Relaxed structures: P6422 TaSi2(0001) on P63mc AlN(11-20)

4 cells of TaSi2(0001) on 3 of AlN(11-20), with [11-20] along [0001]; the film is strained by +4.3% and −2.4% in the plane and −0.1% along its normal. The learned potential PET-MAD placed the film on the substrate, for up to three pairs of terminations. DFT then relaxed up to 6 Å on each side of the interface, with the rest of the substrate held and the rest of the film rigid, and the same atoms of each slab alone.

The interface (72 Al, 72 N, 48 Si and 24 Ta atoms), relaxed in r2SCAN+rVV10:
216
Lattice="4.9718 0 0 0 16.1163 0 0 0 43.2" pbc="T T F"
N 3.107 0.896 6.587
N 0.623 4.478 6.588
N 3.107 6.269 6.587
N 0.623 9.85 6.588
N 3.107 11.641 6.587
N 0.623 15.223 6.588
Al 4.869 0.734 6.759
Al 2.385 4.64 6.755
Al 4.869 6.106 6.759
Al 2.385 10.012 6.755
Al 4.869 11.478 6.759
Al 2.385 15.384 6.755
N 0.591 1.79 8.108
Al 2.488 1.804 8.071
Al 0.001 3.568 8.07
N 3.077 3.582 8.106
N 0.591 7.162 8.108
Al 2.488 7.176 8.071
Al 0.001 8.94 8.07
N 3.077 8.954 8.106
N 0.591 12.534 8.108
Al 2.488 12.548 8.071
Al 0.001 14.312 8.07
N 3.077 14.327 8.106
N 3.063 0.905 9.664
Al 4.963 0.891 9.682
N 0.577 4.468 9.663
Al 2.478 4.482 9.681
N 3.063 6.277 9.664
Al 4.963 6.263 9.682
N 0.577 9.84 9.663
Al 2.478 9.854 9.681
N 3.063 11.649 9.664
Al 4.963 11.635 9.682
N 0.577 15.212 9.663
Al 2.478 15.226 9.681
N 0.582 1.79 11.216
Al 2.478 1.794 11.218
N 3.068 3.582 11.215
Al 4.963 3.579 11.217
N 0.582 7.162 11.216
Al 2.478 7.166 11.218
N 3.068 8.954 11.215
Al 4.963 8.951 11.217
N 0.582 12.534 11.216
Al 2.478 12.538 11.218
N 3.068 14.326 11.215
Al 4.963 14.323 11.217
N 3.066 0.895 12.764
Al 4.963 0.895 12.764
N 0.58 4.477 12.764
Al 2.478 4.477 12.764
N 3.066 6.267 12.764
Al 4.963 6.267 12.764
N 0.58 9.849 12.764
Al 2.478 9.849 12.764
N 3.066 11.64 12.764
Al 4.963 11.64 12.764
N 0.58 15.221 12.764
Al 2.478 15.221 12.764
N 0.58 1.791 14.315
Al 2.478 1.791 14.315
N 3.066 3.581 14.315
Al 4.963 3.581 14.315
N 0.58 7.163 14.315
Al 2.478 7.163 14.315
N 3.066 8.954 14.315
Al 4.963 8.954 14.315
N 0.58 12.535 14.315
Al 2.478 12.535 14.315
N 3.066 14.326 14.315
Al 4.963 14.326 14.315
N 3.066 0.895 15.866
Al 4.963 0.895 15.866
N 0.58 4.477 15.866
Al 2.478 4.477 15.866
N 3.066 6.267 15.866
Al 4.963 6.267 15.866
N 0.58 9.849 15.866
Al 2.478 9.849 15.866
N 3.066 11.64 15.866
Al 4.963 11.64 15.866
N 0.58 15.221 15.866
Al 2.478 15.221 15.866
N 0.58 1.791 17.417
Al 2.478 1.791 17.417
N 3.066 3.581 17.417
Al 4.963 3.581 17.417
N 0.58 7.163 17.417
Al 2.478 7.163 17.417
N 3.066 8.954 17.417
Al 4.963 8.954 17.417
N 0.58 12.535 17.417
Al 2.478 12.535 17.417
N 3.066 14.326 17.417
Al 4.963 14.326 17.417
N 3.068 0.887 18.959
Al 4.964 0.893 18.964
N 0.582 4.486 18.96
Al 2.478 4.479 18.963
N 3.066 6.272 18.973
Al 4.966 6.275 18.981
N 0.578 9.848 18.969
Al 2.475 9.848 18.969
N 3.063 11.638 18.968
Al 4.96 11.639 18.968
N 0.579 15.216 18.973
Al 2.479 15.213 18.979
N 0.586 1.796 20.508
Al 2.481 1.785 20.502
N 3.07 3.577 20.508
Al 4.965 3.587 20.503
Al 2.478 7.17 20.518
N 3.063 8.957 20.522
Al 4.957 8.964 20.52
N 0.573 12.529 20.522
Al 2.467 12.523 20.517
N 3.061 14.31 20.545
Al 4.959 14.317 20.518
N 0.58 7.176 20.55
N 3.09 0.844 22.019
N 0.597 4.523 22.026
Al 4.968 0.891 22.056
Al 2.475 4.48 22.054
N 3.079 6.256 22.064
Al 4.963 6.282 22.118
Al 2.47 9.833 22.093
N 0.585 9.877 22.067
N 3.065 11.607 22.061
Al 4.949 11.654 22.093
N 0.586 15.231 22.062
Al 2.469 15.202 22.111
Al 2.526 1.75 23.545
N 0.645 1.855 23.505
N 3.112 3.516 23.499
Al 0.03 3.603 23.547
Al 2.496 7.174 23.563
N 3.094 8.915 23.575
Al 4.93 8.995 23.567
Al 2.424 12.482 23.561
N 0.585 12.582 23.573
N 3.077 14.25 23.645
Al 4.948 14.326 23.567
N 0.612 7.223 23.664
Si 0.489 1.612 25.316
Si 2.975 3.763 25.307
Si 2.926 14.194 25.521
Si 0.608 7.355 25.551
Si 2.938 6.073 25.808
Ta 3.029 8.803 25.81
Si 0.532 9.885 25.844
Si 3.094 11.621 25.84
Ta 0.558 12.691 25.795
Si 0.63 15.403 25.78
Ta 3.031 0.655 25.992
Ta 0.507 4.765 25.981
Ta 1.777 2.697 27.784
Si 1.802 8.01 27.948
Si 1.777 13.49 27.946
Si 4.296 1.448 27.968
Si 4.228 3.935 27.953
Si 1.799 5.465 28.006
Ta 4.289 6.737 27.959
Si 4.261 9.464 27.953
Ta 1.796 10.756 27.962
Si 4.308 12.055 27.969
Ta 4.256 14.771 27.962
Si 1.764 16.039 28.008
Ta 0.513 0.67 30.138
Si 3.053 2.036 30.089
Si 0.502 3.348 30.087
Ta 3.048 4.711 30.137
Si 0.593 6.061 30.134
Si 2.956 7.39 30.115
Ta 0.551 8.742 30.123
Si 3.097 10.095 30.138
Si 0.474 11.402 30.138
Ta 3.019 12.757 30.121
Si 0.611 14.109 30.116
Si 2.964 15.435 30.13
Si 0.468 2.034 32.331
Si 3.097 3.348 32.327
Si 2.954 6.063 32.331
Si 0.611 7.377 32.327
Si 0.468 10.092 32.331
Si 3.097 11.406 32.327
Si 2.954 14.121 32.331
Si 0.611 15.435 32.327
Ta 3.026 0.675 32.355
Ta 0.54 4.704 32.355
Ta 3.026 8.733 32.355
Ta 0.54 12.762 32.355
Si 4.274 1.397 34.49
Ta 1.784 2.688 34.485
Si 4.27 3.98 34.49
Si 1.788 5.426 34.49
Ta 4.27 6.717 34.485
Si 1.784 8.009 34.49
Si 4.274 9.456 34.49
Ta 1.784 10.747 34.485
Si 4.27 12.038 34.49
Si 1.788 13.485 34.49
Ta 4.27 14.775 34.485
Si 1.784 16.067 34.49
Ta 0.549 0.681 36.568
Ta 3.035 4.71 36.568
Ta 0.549 8.739 36.568
Ta 3.035 12.768 36.568
Si 3.093 1.986 36.68
Si 0.486 3.418 36.684
Si 0.608 6.015 36.68
Si 2.972 7.447 36.684
Si 3.093 10.044 36.68
Si 0.486 11.476 36.684
Si 0.608 14.073 36.68
Si 2.972 15.505 36.684

The strained slab of P6422 TaSi2(0001) alone (48 Si and 24 Ta atoms), relaxed in r2SCAN+rVV10:
72
Lattice="4.9718 0 0 0 16.1163 0 0 0 24" pbc="T T F"
Si 0.777 1.897 6.422
Si 2.756 3.467 6.412
Si 0.759 9.978 6.415
Si 2.825 11.512 6.423
Si 2.885 5.997 6.47
Si 0.605 7.446 6.473
Si 2.978 14.052 6.466
Si 0.648 15.477 6.464
Ta 3.153 0.66 6.643
Ta 0.39 4.719 6.645
Ta 3.114 8.709 6.642
Ta 0.46 12.767 6.642
Si 4.285 1.424 8.719
Si 4.239 3.945 8.721
Si 1.732 5.436 8.697
Ta 4.252 6.708 8.727
Si 1.797 7.987 8.695
Si 4.287 9.477 8.703
Si 4.25 12.01 8.702
Si 1.769 13.503 8.692
Ta 4.279 14.779 8.732
Si 1.821 16.049 8.694
Ta 1.776 2.684 8.774
Ta 1.783 10.745 8.77
Ta 0.555 0.671 10.875
Si 3.109 2.016 10.897
Si 0.445 3.354 10.897
Ta 3 4.699 10.876
Si 0.603 6.064 10.888
Si 2.939 7.364 10.887
Ta 0.546 8.73 10.876
Si 3.111 10.075 10.892
Si 0.451 11.41 10.892
Ta 3.015 12.757 10.876
Si 0.621 14.12 10.886
Si 2.952 15.423 10.887
Ta 3.022 0.669 13.114
Si 0.464 2.029 13.09
Si 3.093 3.342 13.086
Ta 0.536 4.699 13.114
Si 2.95 6.058 13.09
Si 0.607 7.371 13.086
Ta 3.022 8.727 13.114
Si 0.464 10.087 13.09
Si 3.093 11.4 13.086
Ta 0.536 12.757 13.114
Si 2.95 14.116 13.09
Si 0.607 15.43 13.086
Si 4.27 1.392 15.249
Ta 1.78 2.683 15.245
Si 4.266 3.975 15.249
Si 1.784 5.421 15.249
Ta 4.266 6.712 15.245
Si 1.781 8.004 15.249
Si 4.27 9.45 15.249
Ta 1.78 10.741 15.245
Si 4.266 12.033 15.249
Si 1.784 13.479 15.249
Ta 4.266 14.77 15.245
Si 1.781 16.062 15.249
Ta 0.545 0.675 17.328
Ta 3.031 4.705 17.328
Ta 0.545 8.734 17.328
Ta 3.031 12.763 17.328
Si 3.09 1.981 17.439
Si 0.482 3.413 17.443
Si 0.604 6.01 17.439
Si 2.968 7.442 17.443
Si 3.09 10.039 17.439
Si 0.482 11.471 17.443
Si 0.604 14.068 17.439
Si 2.968 15.5 17.443
